Relaxed structures from a DFT study of Te on N's site at the inversion domain boundary of the type IDB* on (10-10) in InN (P63mc)

They can include metastable forms and reference structures, such as a clean host or a free molecule. Learned potentials proposed many of the starting structures, and made any amorphous part.

A guest at one site (In144N143Te, charge +1), relaxed in r2SCAN:
288
Lattice="10.6427 0 0 0 11.4441 0 0 0 36.9844" pbc="T T T"
N 3.597 3.563 0.835
N 10.592 3.563 0.835
In 7.095 0.009 0.937
In 0.013 5.743 0.938
In 3.534 5.743 0.938
N 3.595 9.281 0.915
N 7.095 9.279 0.949
N 10.595 9.281 0.915
In 3.607 11.427 0.901
In 10.583 11.427 0.901
N 7.095 3.551 0.951
In 7.095 5.718 0.95
In 1.773 2.68 1.485
N 1.773 0.577 1.914
N 1.773 6.557 1.905
In 1.773 8.728 1.891
N 5.327 0.713 1.98
N 8.862 0.713 1.98
In 5.313 2.88 1.972
In 8.876 2.88 1.972
N 5.313 6.393 1.987
N 8.877 6.393 1.987
In 5.332 8.564 1.969
In 8.858 8.564 1.969
In 1.773 0.043 4.031
N 5.363 3.571 4.036
N 8.827 3.571 4.036
Te 1.773 3.655 3.996
In 5.305 5.751 4.05
In 8.885 5.751 4.05
In 1.774 6.373 4.035
N 1.774 9.266 4.029
N 5.362 9.285 4.008
N 8.828 9.285 4.008
In 5.369 11.433 4.009
In 8.821 11.433 4.009
N 3.591 0.574 5.108
N 10.599 0.574 5.108
N 7.095 0.72 5.083
In 7.095 2.889 5.08
N 7.095 6.406 5.07
N 3.607 6.569 5.106
N 10.583 6.569 5.106
In 7.095 8.568 5.072
In 3.61 8.737 5.105
In 10.58 8.737 5.105
In 3.898 2.682 5.307
In 10.292 2.682 5.307
In 7.095 0.025 7.147
N 7.095 3.577 7.139
In 7.095 5.746 7.138
In 3.557 5.76 7.122
In 10.633 5.76 7.122
N 7.095 9.3 7.112
N 3.602 3.586 7.213
N 10.588 3.586 7.213
N 3.551 9.297 7.175
N 10.638 9.297 7.175
In 3.553 11.439 7.22
In 10.636 11.439 7.22
N 1.774 0.722 8.139
In 1.774 2.924 8.146
N 1.774 6.382 8.122
N 5.326 6.409 8.136
N 8.864 6.409 8.136
In 1.774 8.588 8.141
In 5.339 8.611 8.148
In 8.851 8.611 8.148
N 5.334 0.716 8.151
N 8.856 0.716 8.151
In 5.366 2.929 8.238
In 8.824 2.929 8.238
In 1.773 0.685 10.313
In 5.327 0.653 10.325
In 8.863 0.653 10.325
N 1.773 2.889 10.299
In 1.773 6.37 10.298
In 5.322 6.387 10.306
In 8.868 6.387 10.306
N 1.773 8.576 10.289
N 5.324 8.593 10.297
N 8.866 8.593 10.297
N 5.334 2.859 10.363
N 8.856 2.859 10.363
In 0.004 3.55 11.312
In 3.543 3.55 11.312
N 3.548 5.71 11.294
N 7.095 5.715 11.302
N 10.641 5.71 11.294
In 0.004 9.263 11.285
In 3.542 9.263 11.285
In 7.095 9.259 11.302
N 0.006 11.429 11.294
N 3.541 11.429 11.294
N 7.095 11.421 11.314
In 7.095 3.555 11.353
N 0 8.579 13.334
N 3.547 8.579 13.334
N 7.095 8.577 13.347
In 0.001 0.687 13.354
In 3.546 0.687 13.354
In 7.095 0.687 13.367
N 0.002 2.853 13.351
N 3.544 2.853 13.351
N 7.095 2.851 13.381
In 0 6.415 13.351
In 3.547 6.415 13.351
In 7.095 6.414 13.361
In 1.773 3.546 14.373
In 5.314 3.545 14.38
In 8.876 3.545 14.38
N 1.773 5.715 14.355
N 5.318 5.715 14.358
N 8.871 5.715 14.358
In 1.773 9.266 14.36
In 5.318 9.266 14.364
In 8.872 9.266 14.364
N 1.773 11.435 14.358
N 5.317 11.435 14.361
N 8.872 11.435 14.361
In 1.773 0.684 16.411
In 5.319 0.684 16.413
In 8.87 0.684 16.413
N 1.773 2.853 16.412
N 5.318 2.852 16.417
N 8.871 2.852 16.417
In 1.773 6.408 16.408
In 5.32 6.408 16.411
In 8.87 6.408 16.411
N 1.773 8.576 16.402
N 5.32 8.575 16.404
N 8.87 8.575 16.404
In 0.002 3.546 17.434
In 3.545 3.546 17.434
In 7.095 3.545 17.431
N 0.001 5.715 17.422
N 3.546 5.715 17.422
N 7.095 5.714 17.421
In 0.001 9.267 17.426
In 3.546 9.267 17.426
In 7.095 9.267 17.425
N 0.001 11.435 17.424
N 3.546 11.435 17.424
N 7.095 11.436 17.422
In 0 0.685 19.472
In 3.547 0.685 19.472
In 7.095 0.685 19.471
N 0 2.853 19.474
N 3.547 2.853 19.474
N 7.095 2.854 19.472
In 0 6.408 19.471
In 3.547 6.408 19.471
In 7.095 6.408 19.47
N 0 8.576 19.468
N 3.547 8.576 19.468
N 7.095 8.576 19.468
In 1.773 3.549 20.49
In 5.321 3.548 20.488
In 8.869 3.548 20.488
N 1.773 5.717 20.486
N 5.321 5.717 20.485
N 8.869 5.717 20.485
In 1.773 9.27 20.487
In 5.321 9.27 20.486
In 8.869 9.27 20.486
N 1.773 11.438 20.487
N 5.321 11.438 20.486
N 8.869 11.438 20.486
In 1.773 0.688 22.533
In 5.321 0.688 22.533
In 8.869 0.688 22.533
N 1.773 2.857 22.533
N 5.321 2.857 22.533
N 8.869 2.857 22.533
In 1.773 6.411 22.532
In 5.321 6.41 22.532
In 8.869 6.41 22.532
N 1.773 8.579 22.532
N 5.321 8.579 22.532
N 8.869 8.579 22.532
N 0 -0.001 23.549
N 3.547 -0.001 23.549
N 7.095 -0.001 23.549
In 0 3.556 23.54
In 3.547 3.556 23.54
In 7.095 3.556 23.54
N 0 5.722 23.548
N 3.547 5.722 23.548
N 7.095 5.722 23.547
In 0 9.278 23.541
In 3.547 9.278 23.541
In 7.095 9.279 23.541
In 0 0.691 25.599
In 3.546 0.691 25.599
In 7.095 0.692 25.599
N 0.001 2.854 25.587
N 3.546 2.854 25.587
N 7.095 2.854 25.588
In 0.001 6.415 25.598
In 3.546 6.415 25.598
In 7.095 6.415 25.597
N 0.001 8.577 25.589
N 3.546 8.577 25.59
N 7.095 8.577 25.59
N 1.773 0.016 26.588
N 5.32 0.016 26.586
N 8.869 0.016 26.586
In 1.773 3.535 26.578
In 5.319 3.536 26.573
In 8.87 3.536 26.573
N 1.773 5.74 26.588
N 5.321 5.741 26.584
N 8.869 5.741 26.584
In 1.773 9.255 26.582
In 5.32 9.254 26.579
In 8.869 9.254 26.579
In 1.773 0.038 28.742
In 5.319 0.038 28.739
In 8.871 0.038 28.739
N 1.774 3.556 28.74
N 5.317 3.556 28.732
N 8.873 3.556 28.732
In 1.773 5.762 28.742
In 5.32 5.762 28.738
In 8.87 5.762 28.738
N 1.773 9.277 28.745
N 5.319 9.277 28.742
N 8.871 9.277 28.742
N 0 0.715 29.743
N 3.547 0.715 29.743
N 7.095 0.714 29.734
In -0.001 2.878 29.714
In 3.548 2.878 29.714
In 7.095 2.877 29.697
N -0.001 6.437 29.744
N 3.548 6.437 29.744
N 7.095 6.438 29.735
In 0 8.6 29.724
In 3.547 8.6 29.724
In 7.095 8.6 29.716
N 7.095 3.572 31.747
In 0 0.007 31.782
In 3.547 0.007 31.782
In 7.095 0.005 31.771
N 3.55 3.566 31.775
N 10.639 3.566 31.775
In 3.549 5.732 31.784
In 7.095 5.735 31.775
In 10.641 5.732 31.784
N 0 9.287 31.786
N 3.547 9.287 31.786
N 7.095 9.286 31.777
N 1.773 0.702 32.804
N 5.325 0.704 32.797
N 8.865 0.704 32.797
In 1.773 2.872 32.77
In 5.336 2.874 32.759
In 8.853 2.874 32.759
N 1.773 6.427 32.804
N 5.324 6.429 32.802
N 8.865 6.429 32.802
In 1.773 8.597 32.795
In 5.325 8.597 32.789
In 8.865 8.597 32.789
In 1.773 0.008 34.843
In 5.331 0.004 34.832
In 8.859 0.004 34.832
N 1.773 3.559 34.83
N 5.364 3.574 34.804
N 8.825 3.574 34.804
In 1.773 5.731 34.841
In 5.332 5.74 34.843
In 8.857 5.74 34.843
N 5.328 9.281 34.846
N 8.861 9.281 34.846
N 1.773 9.283 34.858
In 3.596 2.878 35.763
In 10.594 2.878 35.763
In 3.556 8.579 35.849
In 10.634 8.579 35.849
N 3.554 0.709 35.859
N 7.095 0.697 35.881
N 10.635 0.709 35.859
In 7.095 2.869 35.873
N 3.551 6.413 35.872
N 7.095 6.424 35.896
N 10.639 6.413 35.872
In 7.095 8.594 35.876

A guest at one site (In144N143Te, charge +1), relaxed in r2SCAN:
288
Lattice="10.6427 0 0 0 11.4441 0 0 0 36.9844" pbc="T T T"
In 3.898 11.261 0.718
In 10.293 11.261 0.718
In 7.095 0.016 0.941
N 3.607 3.688 0.917
N 10.583 3.688 0.917
In 7.095 5.694 0.946
In 3.61 5.858 0.915
In 10.581 5.858 0.915
N 3.59 9.149 0.92
N 10.601 9.149 0.92
N 7.095 9.287 0.944
N 7.095 3.529 0.952
N 5.365 0.695 1.993
N 8.826 0.695 1.992
Te 1.774 0.775 2.039
In 5.306 2.873 1.977
In 8.884 2.874 1.977
In 1.774 3.493 1.991
N 1.774 6.389 1.998
N 5.362 6.407 2.017
N 8.829 6.407 2.017
In 1.774 8.61 1.998
In 5.368 8.555 2.017
In 8.823 8.555 2.017
N 5.313 3.521 4.038
N 8.878 3.521 4.038
N 5.327 9.284 4.044
N 8.863 9.284 4.044
In 5.313 0.009 4.057
In 8.878 0.009 4.057
N 1.774 3.684 4.121
In 5.332 5.693 4.059
In 8.858 5.693 4.059
In 1.774 5.854 4.137
N 1.774 9.153 4.113
In 1.774 11.255 4.556
N 7.096 0.68 5.074
In 7.095 2.844 5.07
In 0.013 2.868 5.083
In 3.535 2.868 5.083
N 3.595 6.407 5.112
N 7.095 6.406 5.077
N 10.596 6.407 5.112
In 3.607 8.551 5.116
In 7.095 8.577 5.079
In 10.583 8.551 5.116
N 3.6 0.692 5.197
N 10.591 0.692 5.197
In 7.095 0.004 7.144
N 3.552 3.554 7.134
N 7.095 3.564 7.11
N 10.639 3.554 7.134
In 7.095 5.729 7.144
N 3.556 9.295 7.141
N 7.095 9.283 7.118
N 10.635 9.295 7.141
In 3.556 5.715 7.174
In 10.635 5.715 7.174
In 3.596 0.013 7.263
In 10.595 0.013 7.263
In 1.774 2.891 8.142
In 5.333 2.899 8.144
In 8.858 2.898 8.144
N 1.774 6.408 8.13
N 5.329 6.403 8.143
N 8.861 6.403 8.143
In 1.774 8.613 8.134
In 5.332 8.606 8.145
In 8.859 8.607 8.145
N 1.774 0.68 8.16
N 5.367 0.695 8.184
N 8.824 0.695 8.184
In 1.774 0.685 10.33
In 5.336 0.691 10.341
In 8.854 0.691 10.341
N 1.774 2.888 10.294
N 5.324 2.895 10.297
N 8.867 2.895 10.297
In 1.774 6.401 10.303
In 5.324 6.395 10.31
In 8.866 6.395 10.31
N 1.774 8.607 10.285
N 5.325 8.602 10.293
N 8.866 8.602 10.293
N 3.552 0 11.301
N 10.639 0 11.301
In 0.001 3.563 11.289
In 3.547 3.563 11.289
In 7.095 3.566 11.298
N 0.002 5.725 11.293
N 3.546 5.725 11.293
N 7.095 5.725 11.303
In -0.001 9.28 11.283
In 3.549 9.281 11.283
In 7.095 9.278 11.293
N 7.095 11.439 11.327
N 0 2.868 13.335
N 3.548 2.868 13.335
N 7.095 2.869 13.342
In 0.001 6.426 13.347
In 3.547 6.426 13.347
N 0 8.592 13.331
N 3.548 8.592 13.331
N 7.095 8.59 13.339
In 0 0.703 13.356
In 3.548 0.703 13.356
In 7.095 0.703 13.372
In 7.095 6.426 13.355
N 1.774 0.004 14.356
N 5.318 0.003 14.363
N 8.873 0.003 14.363
In 1.774 3.558 14.357
In 5.32 3.558 14.36
In 8.871 3.558 14.36
N 1.774 5.727 14.352
N 5.319 5.727 14.354
N 8.871 5.727 14.354
In 1.774 9.279 14.355
In 5.32 9.279 14.358
In 8.871 9.279 14.358
In 1.774 0.696 16.406
In 5.32 0.696 16.411
In 8.871 0.696 16.411
N 1.774 2.864 16.399
N 5.321 2.864 16.401
N 8.87 2.864 16.401
In 1.774 6.418 16.403
In 5.321 6.418 16.405
In 8.87 6.418 16.405
N 1.774 8.586 16.397
N 5.321 8.585 16.4
N 8.87 8.585 16.4
N 0.002 0.001 17.42
N 3.546 0.001 17.42
N 7.095 0.001 17.419
In 0.001 3.556 17.421
In 3.547 3.556 17.421
In 7.095 3.556 17.421
N 0.001 5.724 17.417
N 3.547 5.724 17.417
N 7.095 5.724 17.416
In 0.001 9.277 17.419
In 3.547 9.277 17.42
In 7.095 9.277 17.419
In 0.001 0.693 19.465
In 3.547 0.693 19.465
In 7.095 0.693 19.465
N 0 2.862 19.464
N 3.548 2.862 19.464
N 7.095 2.862 19.464
In 0 6.415 19.464
In 3.548 6.415 19.464
In 7.095 6.415 19.464
N 0 8.584 19.462
N 3.548 8.584 19.462
N 7.095 8.584 19.463
N 1.774 0 20.479
N 5.321 0.001 20.48
N 8.869 0.001 20.48
In 1.774 3.555 20.48
In 5.322 3.555 20.48
In 8.869 3.555 20.48
N 1.774 5.723 20.48
N 5.321 5.723 20.48
N 8.869 5.723 20.48
In 1.774 9.277 20.479
In 5.321 9.277 20.479
In 8.869 9.277 20.479
In 1.774 0.693 22.523
In 5.322 0.693 22.524
In 8.869 0.693 22.524
N 1.774 2.862 22.527
N 5.322 2.862 22.527
N 8.869 2.862 22.527
In 1.774 6.415 22.525
In 5.322 6.415 22.526
In 8.869 6.415 22.526
N 1.774 8.584 22.525
N 5.321 8.584 22.526
N 8.869 8.584 22.526
N 0.001 0.003 23.539
N 3.547 0.003 23.539
N 7.095 0.003 23.54
In 0 3.561 23.534
In 3.547 3.561 23.534
In 7.095 3.56 23.535
N 0 5.725 23.543
N 3.547 5.725 23.543
N 7.095 5.725 23.543
In 0.001 9.282 23.532
In 3.547 9.282 23.532
In 7.095 9.282 23.532
In 0.002 0.695 25.586
In 3.546 0.695 25.586
In 7.095 0.695 25.588
N 0.001 2.858 25.585
N 3.546 2.858 25.585
N 7.095 2.858 25.586
In 0.001 6.415 25.592
In 3.547 6.415 25.592
In 7.095 6.415 25.592
N 0.002 8.577 25.582
N 3.546 8.577 25.582
N 7.095 8.578 25.582
N 1.774 0.017 26.576
N 5.319 0.016 26.57
N 8.871 0.016 26.57
In 1.774 3.536 26.576
In 5.32 3.536 26.574
In 8.87 3.536 26.574
N 1.774 5.742 26.585
N 5.321 5.741 26.581
N 8.87 5.741 26.581
In 1.774 9.256 26.572
In 5.32 9.256 26.568
In 8.87 9.256 26.568
In 1.774 0.043 28.726
In 5.314 0.044 28.718
In 8.876 0.044 28.718
N 1.774 3.559 28.741
N 5.317 3.559 28.739
N 8.873 3.559 28.739
In 1.774 5.764 28.737
In 5.318 5.763 28.733
In 8.872 5.763 28.733
N 1.774 9.28 28.737
N 5.319 9.281 28.733
N 8.872 9.281 28.733
N 0.003 0.717 29.729
N 3.545 0.717 29.729
N 7.095 0.723 29.697
In 0.002 2.881 29.72
In 3.546 2.881 29.72
In 7.095 2.884 29.709
N 0 6.438 29.742
N 3.547 6.438 29.742
N 7.095 6.438 29.73
In 0 8.601 29.713
In 3.548 8.601 29.713
In 7.095 8.599 29.701
In 7.095 0.003 31.718
In 0.006 0.005 31.763
In 3.542 0.005 31.763
N 0.005 3.563 31.786
N 3.543 3.563 31.786
N 7.095 3.567 31.773
In 0.001 5.729 31.779
In 3.547 5.729 31.779
In 7.095 5.729 31.766
N 3.55 9.283 31.78
N 7.095 9.283 31.766
N 10.641 9.283 31.78
N 5.335 0.71 32.739
N 8.856 0.711 32.739
N 1.774 0.697 32.797
In 1.774 2.866 32.798
In 5.324 2.879 32.783
In 8.867 2.879 32.783
N 1.774 6.42 32.806
N 5.326 6.419 32.799
N 8.865 6.419 32.799
In 1.774 8.591 32.782
In 5.328 8.586 32.778
In 8.863 8.586 32.778
In 1.774 0.013 34.837
In 5.366 0.007 34.751
In 8.825 0.007 34.751
N 5.326 3.546 34.848
N 8.865 3.546 34.848
In 1.774 5.697 34.836
In 5.338 5.712 34.833
In 8.853 5.712 34.833
N 1.774 9.291 34.843
N 5.335 9.283 34.838
N 8.856 9.283 34.838
N 1.774 3.527 34.868
N 3.602 0.697 35.791
N 10.589 0.697 35.791
N 3.552 6.411 35.833
N 10.639 6.411 35.833
In 3.551 8.557 35.806
In 10.639 8.558 35.806
N 7.095 0.686 35.867
In 3.558 2.878 35.891
In 7.095 2.861 35.874
In 10.633 2.878 35.891
N 7.095 6.41 35.892
In 7.095 8.582 35.876

A guest at one site (In144N143Te, charge +1), relaxed in r2SCAN:
288
Lattice="10.6427 0 0 0 11.4441 0 0 0 36.9844" pbc="T T T"
Te 0 3.644 0.918
N 3.588 9.274 0.937
N 7.055 9.274 0.937
In 3.594 11.422 0.935
In 7.048 11.422 0.935
In 0 0.032 0.956
N 3.591 3.562 0.962
N 7.051 3.562 0.962
In 3.532 5.74 0.977
In 7.11 5.74 0.977
In 0 6.362 0.963
N 0 9.255 0.957
N 1.816 0.57 2.034
N 8.826 0.57 2.034
N 5.321 0.71 2.01
In 5.321 2.882 2.014
N 5.321 6.395 2.002
N 1.833 6.556 2.037
N 8.809 6.556 2.037
In 5.321 8.56 2.008
In 1.836 8.726 2.04
In 8.806 8.726 2.04
In 2.124 2.681 2.236
In 8.518 2.681 2.236
In 1.784 5.746 4.048
In 8.858 5.747 4.048
N 5.321 9.279 4.046
In 5.321 0.007 4.064
N 1.829 3.565 4.148
N 5.321 3.554 4.073
N 8.814 3.565 4.148
In 5.321 5.73 4.065
N 1.778 9.28 4.106
N 8.864 9.28 4.106
In 1.777 11.427 4.135
In 8.865 11.427 4.135
N 0 0.715 5.095
N 3.561 0.706 5.101
N 7.081 0.706 5.101
In 0 2.878 5.094
N 0 6.395 5.068
N 3.552 6.414 5.089
N 7.09 6.414 5.089
In 0 8.561 5.096
In 3.564 8.578 5.1
In 7.079 8.578 5.1
In 3.592 2.871 5.183
In 7.05 2.871 5.183
N 0 3.574 7.135
In 0 5.736 7.145
N 0 9.297 7.126
N 3.552 9.296 7.134
N 7.09 9.296 7.134
In 0 0.018 7.164
In 3.555 0.013 7.169
In 7.087 0.013 7.169
N 3.56 3.589 7.194
N 7.082 3.589 7.194
In 3.549 5.751 7.16
In 7.093 5.751 7.16
N 1.776 0.696 8.136
N 8.867 0.696 8.136
N 1.768 6.421 8.128
N 5.321 6.425 8.139
N 8.874 6.421 8.128
In 1.772 8.625 8.136
In 8.87 8.625 8.136
N 5.321 0.699 8.153
In 1.767 2.903 8.153
In 5.321 2.908 8.2
In 8.875 2.903 8.153
In 5.321 8.626 8.15
In 1.774 0.671 10.306
In 5.321 0.662 10.321
In 8.869 0.671 10.306
N 1.772 2.876 10.301
N 5.321 2.866 10.337
N 8.871 2.876 10.301
In 1.772 6.395 10.296
In 5.321 6.396 10.306
In 8.87 6.395 10.296
N 1.773 8.601 10.287
N 5.321 8.602 10.299
N 8.869 8.601 10.287
In 0 3.555 11.293
In 3.541 3.555 11.299
In 7.102 3.555 11.299
N 0 5.717 11.287
N 3.544 5.718 11.288
N 7.098 5.718 11.288
In 0 9.274 11.283
In 3.544 9.272 11.288
In 7.099 9.272 11.288
N 0 11.437 11.291
N 3.542 11.434 11.297
N 7.1 11.434 11.297
In 0 0.696 13.345
In 3.546 0.697 13.349
In 7.097 0.697 13.349
N 0 2.862 13.337
N 3.545 2.862 13.342
N 7.098 2.862 13.342
In 0 6.419 13.341
In 3.546 6.418 13.344
In 7.096 6.418 13.344
N 0 8.584 13.33
N 3.546 8.583 13.334
N 7.096 8.583 13.334
N 1.772 5.721 14.349
N 5.321 5.72 14.347
N 8.87 5.721 14.349
In 1.772 3.552 14.359
In 5.321 3.551 14.356
In 8.871 3.552 14.359
In 1.773 9.273 14.353
In 5.321 9.273 14.353
In 8.87 9.273 14.353
N 1.772 11.442 14.352
N 5.321 11.442 14.35
N 8.871 11.442 14.352
In 1.773 0.691 16.401
In 5.321 0.691 16.4
In 8.869 0.691 16.401
N 1.773 2.859 16.4
N 5.321 2.859 16.398
N 8.869 2.859 16.4
In 1.773 6.414 16.398
In 5.321 6.413 16.397
In 8.869 6.414 16.398
N 1.773 8.581 16.396
N 5.321 8.581 16.395
N 8.869 8.581 16.396
In 0 3.552 17.417
In 3.548 3.551 17.416
In 7.095 3.551 17.416
N 0 5.72 17.412
N 3.547 5.72 17.412
N 7.095 5.72 17.412
In 0 9.273 17.415
In 3.547 9.273 17.415
In 7.095 9.273 17.415
N 0 11.441 17.414
N 3.547 11.442 17.413
N 7.095 11.442 17.413
In 0 0.691 19.46
In 3.547 0.691 19.459
In 7.095 0.691 19.459
N 0 2.859 19.46
N 3.547 2.859 19.459
N 7.095 2.859 19.459
In 0 6.413 19.458
In 3.547 6.413 19.458
In 7.095 6.413 19.458
N 0 8.582 19.459
N 3.547 8.582 19.459
N 7.095 8.582 19.459
N 1.774 -0.001 20.477
N 5.321 -0.001 20.477
N 8.869 -0.001 20.477
In 1.773 3.554 20.473
In 5.321 3.554 20.473
In 8.869 3.554 20.473
N 1.773 5.722 20.475
N 5.321 5.722 20.475
N 8.869 5.722 20.475
In 1.773 9.275 20.474
In 5.321 9.275 20.474
In 8.869 9.275 20.474
In 1.773 0.692 22.521
In 5.321 0.693 22.521
In 8.87 0.692 22.521
N 1.772 2.861 22.519
N 5.321 2.862 22.52
N 8.871 2.861 22.519
In 1.773 6.415 22.519
In 5.321 6.415 22.52
In 8.87 6.415 22.519
N 1.773 8.584 22.522
N 5.321 8.584 22.523
N 8.87 8.584 22.522
N 0 0.004 23.542
N 3.547 0.004 23.539
N 7.096 0.004 23.539
In 0 3.56 23.527
In 3.546 3.561 23.522
In 7.097 3.561 23.522
N 0 5.726 23.541
N 3.547 5.726 23.537
N 7.096 5.726 23.537
In 0 9.283 23.53
In 3.547 9.283 23.527
In 7.096 9.283 23.527
In 0 0.695 25.59
In 3.546 0.694 25.587
In 7.096 0.694 25.587
N 0 2.858 25.578
N 3.544 2.857 25.571
N 7.098 2.857 25.571
In 0 6.418 25.589
In 3.545 6.42 25.584
In 7.098 6.42 25.584
N 0 8.581 25.582
N 3.545 8.582 25.578
N 7.098 8.582 25.578
In 5.321 3.544 26.543
N 1.774 0.019 26.582
N 5.321 0.017 26.574
N 8.869 0.019 26.582
In 1.774 3.54 26.562
In 8.868 3.54 26.562
N 1.774 5.744 26.58
N 5.321 5.749 26.57
N 8.868 5.744 26.58
In 1.773 9.258 26.571
In 5.321 9.255 26.563
In 8.869 9.258 26.571
In 1.774 0.035 28.734
In 5.321 0.032 28.724
In 8.869 0.035 28.734
N 1.776 3.553 28.726
N 5.321 3.556 28.698
N 8.866 3.553 28.726
In 1.775 5.76 28.733
In 5.321 5.761 28.722
In 8.867 5.76 28.733
N 1.773 9.275 28.738
N 5.321 9.273 28.728
N 8.869 9.275 28.738
N 0 0.709 29.739
N 3.551 0.71 29.732
N 7.091 0.71 29.732
In 0 2.872 29.69
In 3.562 2.873 29.679
In 7.081 2.873 29.679
N 0 6.433 29.738
N 3.551 6.434 29.735
N 7.091 6.434 29.735
In 0 8.597 29.716
In 3.551 8.596 29.709
In 7.091 8.596 29.709
N 3.591 3.57 31.731
N 7.051 3.57 31.731
In 0 0 31.778
N 0 3.554 31.757
In 0 5.723 31.775
In 3.559 5.733 31.776
In 7.084 5.733 31.776
N 0 9.278 31.786
N 3.555 9.276 31.774
N 7.087 9.276 31.774
In 3.557 11.439 31.766
In 7.085 11.439 31.766
In 1.822 2.874 32.687
In 8.82 2.874 32.687
N 1.781 0.704 32.788
N 5.321 0.693 32.809
N 8.861 0.704 32.788
In 5.321 2.865 32.798
N 1.777 6.408 32.8
N 5.321 6.419 32.824
N 8.865 6.408 32.8
In 1.782 8.575 32.775
In 5.321 8.589 32.802
In 8.86 8.575 32.775
N 1.825 3.556 34.745
N 8.818 3.556 34.745
N 1.821 9.273 34.827
N 8.821 9.273 34.827
In 1.834 11.419 34.814
In 8.809 11.419 34.814
In 5.321 0.002 34.85
N 5.321 3.544 34.862
In 1.76 5.735 34.851
In 5.321 5.711 34.863
In 8.882 5.735 34.851
N 5.321 9.272 34.862
In 0 2.672 35.391
N 0 0.57 35.825
N 0 6.55 35.818
In 0 8.72 35.804
N 3.553 0.705 35.893
N 7.089 0.705 35.893
In 3.54 2.872 35.884
In 7.102 2.872 35.884
N 3.539 6.385 35.9
N 7.103 6.385 35.9
In 3.558 8.557 35.882
In 7.084 8.557 35.882
